Relaxed point defects in LiBC (P63/mmc)

Each is one defect in a periodic cell, named by the atoms that it adds and removes. Nearby atoms may have rearranged, and its site needn't be the most stable one. Unless it was free, the lattice is the bulk crystal's, which may come from another functional.

One interstitial H atom (B32C32HLi32, charge -1), relaxed in r2SCAN:
97
Lattice="0 -9.491 0 -5.4796 -4.7455 -7.0026 5.4796 -4.7455 -7.0026" pbc="T T T"
Li 0 -14.237 -14.001
B -0.013 -17.408 -12.295
C -0.022 -15.824 -12.257
B 1.353 -15.031 -12.261
C 1.346 -13.448 -12.263
B -0.014 -12.659 -12.245
C -0.021 -11.074 -12.244
Li 1.36 -16.569 -10.514
Li 2.74 -14.251 -10.482
Li -2.735 -14.237 -10.5
Li 0.003 -14.238 -10.48
Li -1.361 -11.853 -10.483
Li 1.372 -11.86 -10.464
Li -2.741 -9.486 -10.49
Li -0.037 -9.504 -10.501
Li -1.355 -7.116 -10.467
H 1.413 -8.712 -10.149
B 1.393 -8.703 -8.917
C -4.093 -15.02 -8.763
B -4.094 -13.437 -8.761
B -1.36 -13.442 -8.751
C -2.72 -12.646 -8.76
B -2.721 -11.058 -8.757
C -4.093 -10.274 -8.759
C -1.358 -15.022 -8.748
C 1.39 -15.03 -8.742
B 1.387 -13.461 -8.739
C 0.018 -12.668 -8.74
C 2.764 -12.669 -8.738
B 0.025 -11.083 -8.725
B 2.744 -11.086 -8.722
C -1.352 -10.282 -8.749
C 1.389 -10.331 -8.669
B -4.096 -8.691 -8.745
B -1.357 -8.681 -8.729
B 4.127 -8.685 -8.724
C -2.727 -7.898 -8.741
C -0.023 -7.886 -8.678
C 2.799 -7.887 -8.663
B -2.729 -6.318 -8.749
B 0.001 -6.332 -8.728
B 2.77 -6.331 -8.725
Li 0.026 -9.475 -7.05
Li -2.736 -14.232 -7.022
Li 0.005 -14.24 -7.01
Li -4.108 -11.861 -7.026
Li -1.363 -11.854 -7.017
Li 1.369 -11.872 -7.007
Li 4.104 -11.86 -7.012
Li -2.735 -9.486 -7.004
Li 2.714 -9.481 -7.046
Li 1.372 -7.151 -7.044
Li -4.107 -7.122 -7.009
Li -1.362 -7.116 -7.015
Li 4.112 -7.113 -6.994
Li 2.74 -4.755 -7.004
C -4.132 -3.956 -5.378
B -2.759 -12.66 -5.294
C -2.764 -11.077 -5.253
B 1.354 -10.289 -5.254
C 1.348 -8.705 -5.254
B 2.726 -7.914 -5.254
C -0.022 -6.336 -5.252
C 2.717 -6.333 -5.253
B -4.126 -5.536 -5.283
B -1.382 -5.545 -5.254
B 4.093 -5.541 -5.251
C -1.394 -3.961 -5.256
C 4.085 -3.96 -5.258
B -0.017 -12.661 -5.242
B 2.723 -12.659 -5.242
C -0.024 -11.078 -5.249
C 2.717 -11.078 -5.249
B -1.384 -10.287 -5.249
B 4.094 -10.287 -5.249
C -1.395 -8.705 -5.24
C 4.089 -8.706 -5.242
B -2.757 -7.912 -5.241
B -0.015 -7.918 -5.249
C -2.762 -6.33 -5.245
B 1.354 -5.546 -5.249
C 1.346 -3.961 -5.229
Li 0.001 -9.495 -3.496
Li -1.369 -7.125 -3.484
Li 1.369 -7.121 -3.499
Li -2.676 -4.79 -3.501
Li 0.004 -4.741 -3.487
Li -1.378 -2.375 -3.476
Li 1.374 -2.37 -3.488
C -1.341 -10.281 -1.75
B -1.351 -8.701 -1.751
C 0.021 -7.908 -1.765
B 0.01 -6.317 -1.754
C -1.347 -5.537 -1.743
C 0.027 -3.158 -1.734
B 0.02 -1.576 -1.747
Li 0.006 -9.488 -0.021

One interstitial H atom (B64C64HLi64, charge +1), relaxed in r2SCAN:
193
Lattice="-9.5894 2.3728 -7.0026 9.5894 -2.3728 -7.0026 4.1097 -11.8638 0" pbc="T T T"
C 1.373 -8.705 -12.255
B 2.741 -7.908 -12.258
C 2.74 -6.33 -12.265
B 1.37 -5.537 -12.264
C 1.37 -3.958 -12.263
B 0.001 -3.166 -12.261
B 2.74 -3.166 -12.265
C 0.001 -1.585 -12.256
B -1.371 -0.794 -12.259
B 1.372 -0.795 -12.26
C 2.74 -11.078 -12.244
C 5.483 -11.078 -12.245
B 4.111 -10.284 -12.24
C 4.111 -8.704 -12.243
Li 2.699 -9.469 -10.556
Li 5.52 -9.47 -10.555
Li -0.001 -0.047 -10.554
Li 6.868 -11.873 -10.533
Li -0.015 -9.493 -10.518
Li -1.373 -7.116 -10.509
Li 1.365 -7.103 -10.519
Li 4.109 -7.092 -10.535
Li -0.001 -4.746 -10.513
Li 2.739 -4.737 -10.517
Li 5.481 -4.738 -10.514
Li -1.379 -2.384 -10.518
Li 1.378 -2.382 -10.52
Li 4.114 -2.375 -10.514
Li -2.761 -0.011 -10.532
C 8.22 -12.65 -8.762
B 2.691 -11.096 -8.785
B 5.523 -11.095 -8.787
B 8.227 -11.074 -8.766
C -1.374 -10.278 -8.76
C 1.362 -10.281 -8.775
C 6.852 -10.281 -8.776
C 9.59 -10.277 -8.76
B -1.372 -8.699 -8.76
B 1.367 -8.695 -8.768
B 6.849 -8.696 -8.769
B 4.109 -8.641 -8.786
C -2.74 -7.905 -8.76
C 0.003 -7.905 -8.758
C 2.741 -7.895 -8.774
C 5.475 -7.895 -8.773
C 8.212 -7.906 -8.759
B -2.741 -6.325 -8.76
B 0 -6.323 -8.761
B 2.739 -6.313 -8.766
B 5.478 -6.313 -8.764
B 8.216 -6.324 -8.76
C -4.111 -5.532 -8.758
C -1.37 -5.53 -8.76
C 1.368 -5.525 -8.762
C 4.108 -5.526 -8.762
C 6.847 -5.528 -8.761
B -4.113 -3.954 -8.76
B -1.372 -3.951 -8.76
B 6.848 -3.95 -8.759
B 1.369 -3.947 -8.761
B 4.11 -3.948 -8.761
C -2.744 -3.16 -8.761
C -0.003 -3.151 -8.757
C 2.74 -3.156 -8.762
C 5.479 -3.156 -8.76
B -5.486 -1.582 -8.76
B -2.75 -1.584 -8.765
B -0.002 -1.579 -8.766
B 2.746 -1.582 -8.766
B 5.481 -1.579 -8.759
C -4.116 -0.788 -8.763
C -1.38 -0.786 -8.774
C 1.374 -0.785 -8.774
B -4.12 0.788 -8.766
C 4.107 -10.275 -8.709
H 4.114 -10.27 -7.585
Li 6.865 -11.872 -6.999
Li 9.596 -11.866 -7.01
Li 12.331 -11.865 -7.008
Li -2.744 -9.493 -7.013
Li -0.024 -9.493 -7.006
Li 8.244 -9.492 -7.006
Li 10.964 -9.491 -7.011
Li -4.112 -7.119 -7.009
Li -1.374 -7.118 -7.009
Li 1.361 -7.096 -7.005
Li 4.109 -7.097 -6.995
Li 6.859 -7.096 -7.005
Li 9.592 -7.116 -7.01
Li -5.481 -4.744 -7.013
Li -2.745 -4.747 -7.01
Li -0.002 -4.745 -7.008
Li 2.741 -4.74 -7.006
Li 5.481 -4.739 -7.008
Li 8.219 -4.74 -7.01
Li -6.852 -2.373 -7.013
Li -4.115 -2.376 -7.01
Li -1.383 -2.392 -7.006
Li 1.382 -2.39 -7.005
Li 4.114 -2.373 -7.009
Li 6.85 -2.372 -7.011
Li -8.221 0 -7.012
Li -5.487 -0.004 -7.011
Li -2.758 -0.01 -6.999
Li 2.629 -9.431 -6.931
Li 5.591 -9.428 -6.933
Li -0.002 -0.124 -6.929
B 8.222 -12.657 -5.256
B 10.958 -12.658 -5.255
C 2.74 -11.079 -5.273
C 5.484 -11.08 -5.273
C 8.224 -11.077 -5.253
B -1.369 -10.285 -5.262
B 1.366 -10.287 -5.257
B 4.112 -10.283 -5.278
B 6.856 -10.286 -5.255
B 9.592 -10.284 -5.255
C -1.367 -8.705 -5.263
C 1.369 -8.705 -5.257
C 4.111 -8.701 -5.272
C 6.855 -8.704 -5.257
C 9.591 -8.705 -5.258
B -2.736 -7.912 -5.257
B 0 -7.91 -5.26
B 2.739 -7.905 -5.255
B 5.482 -7.906 -5.255
B 8.223 -7.909 -5.258
C -2.74 -6.333 -5.254
C 0.001 -6.331 -5.258
C 2.742 -6.33 -5.255
C 5.481 -6.331 -5.255
C 8.221 -6.331 -5.258
B -4.109 -5.535 -5.256
B -1.37 -5.538 -5.258
B 1.37 -5.538 -5.255
B 4.111 -5.536 -5.254
B 6.85 -5.537 -5.258
C -4.109 -3.958 -5.261
C -1.368 -3.961 -5.258
C 1.37 -3.96 -5.257
C 4.11 -3.958 -5.257
C 6.85 -3.96 -5.261
B -5.48 -3.164 -5.264
B -2.74 -3.167 -5.259
B 0.001 -3.168 -5.258
B 2.74 -3.166 -5.256
B 5.479 -3.167 -5.261
C -5.479 -1.586 -5.262
C -2.74 -1.589 -5.256
C 0.001 -1.589 -5.259
C 2.743 -1.588 -5.255
C 5.48 -1.587 -5.26
B -4.11 -0.794 -5.258
B -1.374 -0.797 -5.255
B 1.375 -0.797 -5.255
C -6.848 0.785 -5.262
C -4.11 0.785 -5.257
Li 6.848 -11.866 -3.501
Li 0.006 -9.493 -3.507
Li 2.741 -9.491 -3.503
Li 5.478 -9.491 -3.503
Li -1.356 -7.12 -3.515
Li 1.372 -7.117 -3.504
Li 4.108 -7.116 -3.5
Li 6.848 -7.117 -3.505
Li -2.734 -4.731 -3.517
Li 0.003 -4.745 -3.507
Li 2.737 -4.746 -3.503
Li 5.473 -4.749 -3.509
Li -1.37 -2.371 -3.504
Li 1.368 -2.374 -3.503
Li 4.102 -2.378 -3.508
Li -2.741 0 -3.503
Li 0 0 -3.503
B 2.74 -11.071 -1.756
B 5.479 -11.072 -1.756
C 1.37 -10.277 -1.756
C 4.109 -10.277 -1.755
B 1.371 -8.699 -1.756
B 4.109 -8.698 -1.756
C 2.738 -7.905 -1.756
B -0.002 -6.326 -1.757
B 2.737 -6.326 -1.757
C 1.366 -5.533 -1.757
C 4.106 -5.533 -1.757
B 1.365 -3.954 -1.757
C -0.005 -3.159 -1.757
C 2.734 -3.16 -1.757
B -0.003 -1.579 -1.756
B 2.736 -1.582 -1.756
C -1.372 -0.785 -1.756
C 1.367 -0.787 -1.756
Li 4.109 -11.862 -0.006
